Relaxed surfaces of SnPtS4 (R-3m)

Miller indices refer to the conventional cell with roughly a = 3.6 Å, c = 34.2 Å. A slab's termination, or an adsorbate's site, needn't be the most stable one. Unless it was free, the lattice is the bulk crystal's, which may come from another functional.

A (0001) slab (1 Pt, 4 S and 1 Sn atoms), relaxed in r2SCAN+rVV10 with the first 2 atoms held:
6
Lattice="3.5929 0 0 -1.7965 3.1116 0 0 0 22.6898" pbc="T T F"
S 0 2.074 10.115
S 0 0 13.135
S 0 0 7.142
Sn 1.796 1.037 8.628
Pt 0 2.074 14.341
S 1.796 1.037 15.55

A (1 0 -1 10) slab (5 Pt, 20 S and 5 Sn atoms), relaxed in r2SCAN+rVV10:
30
Lattice="3.5929 0 0 0 15.4337 0 0 0 27.0324" pbc="T T F"
S 0 8.703 7.215
Sn 1.796 9.109 8.81
S 1.796 2.986 8.972
S 1.796 15.368 8.992
Pt 0 1.399 9.139
S 1.796 11.559 9.371
S 0 8.668 10.651
S 0 5.094 11.192
Sn 0 11.171 11.177
Pt 1.796 3.513 11.314
S 0 1.947 11.38
S 0 13.689 11.728
S 1.796 10.822 12.962
S 1.796 7.205 13.385
Pt 0 5.626 13.516
Sn 1.796 13.343 13.516
S 1.796 4.046 13.648
S 1.796 0.429 14.07
S 0 12.996 15.304
Pt 1.796 7.739 15.719
S 0 9.304 15.652
S 0 6.158 15.841
Sn 0 0.081 15.856
S 0 2.584 16.382
S 1.796 15.126 17.661
Pt 0 9.853 17.894
S 1.796 11.317 18.04
S 1.796 8.266 18.061
Sn 1.796 2.143 18.223
S 0 2.548 19.818

A (0 1 -1 11) slab (5 Pt, 20 S and 5 Sn atoms), relaxed in r2SCAN+rVV10 with the first 11 atoms held:
30
Lattice="3.5929 0 0 1.7965 16.149 0 0 0 26.263" pbc="T T F"
S 3.593 14.97 11.544
S 3.593 6.331 11.713
Sn 1.796 8.117 12.03
S 3.593 9.902 12.347
S 3.593 1.263 12.517
Pt 1.796 15.092 13.131
S 1.796 12.772 13.746
S 1.796 4.133 13.916
Sn 3.593 5.919 14.233
S 1.796 7.704 14.55
S 3.593 15.214 14.719
S 1.796 3.436 7.325
Pt 3.593 3.268 8.782
S 3.593 1.032 9.381
S 1.796 8.614 9.49
S 1.796 12.07 9.563
Sn 3.593 10.45 9.905
S 1.796 3.452 10.361
Pt 1.797 1.127 10.949
Pt 3.593 12.914 15.32
S 3.593 10.593 15.92
S 3.595 1.839 15.982
Sn 1.798 3.631 16.444
S 3.594 5.409 16.778
S 1.796 13.021 16.889
Pt 1.797 10.785 17.498
Sn 3.595 1.149 18.379
S 3.595 15.666 18.675
S 1.798 2.961 18.922
S 3.593 10.633 18.956

A (01-18) slab (5 Pt, 20 S and 5 Sn atoms), relaxed in r2SCAN+rVV10:
30
Lattice="3.5929 0 0 0 14.1235 0 0 0 27.4494" pbc="T T F"
S 0 8.153 7.282
S 0 3.266 8.317
S 0 13.947 8.607
Pt 1.796 8.249 8.746
Sn 1.796 1.7 8.858
S 1.796 6.135 9.696
S 0 8.694 10.274
S 1.796 11.883 11.121
Pt 0 6.496 11.225
Sn 0 13.686 11.16
S 1.796 1.403 11.337
S 0 4.306 12.196
S 1.796 6.91 12.752
Pt 1.796 4.733 13.725
S 0 9.987 13.702
Sn 1.796 11.794 13.725
S 0 13.602 13.748
S 1.796 2.556 14.697
S 0 5.16 15.254
S 1.796 8.062 16.113
Pt 0 2.97 16.224
Sn 0 9.903 16.29
S 1.796 11.706 16.328
S 0 0.771 17.175
S 1.796 3.33 17.754
Sn 1.796 7.766 18.591
Pt 1.796 1.217 18.704
S 0 9.642 18.842
S 0 6.199 19.132
S 0 1.313 20.167
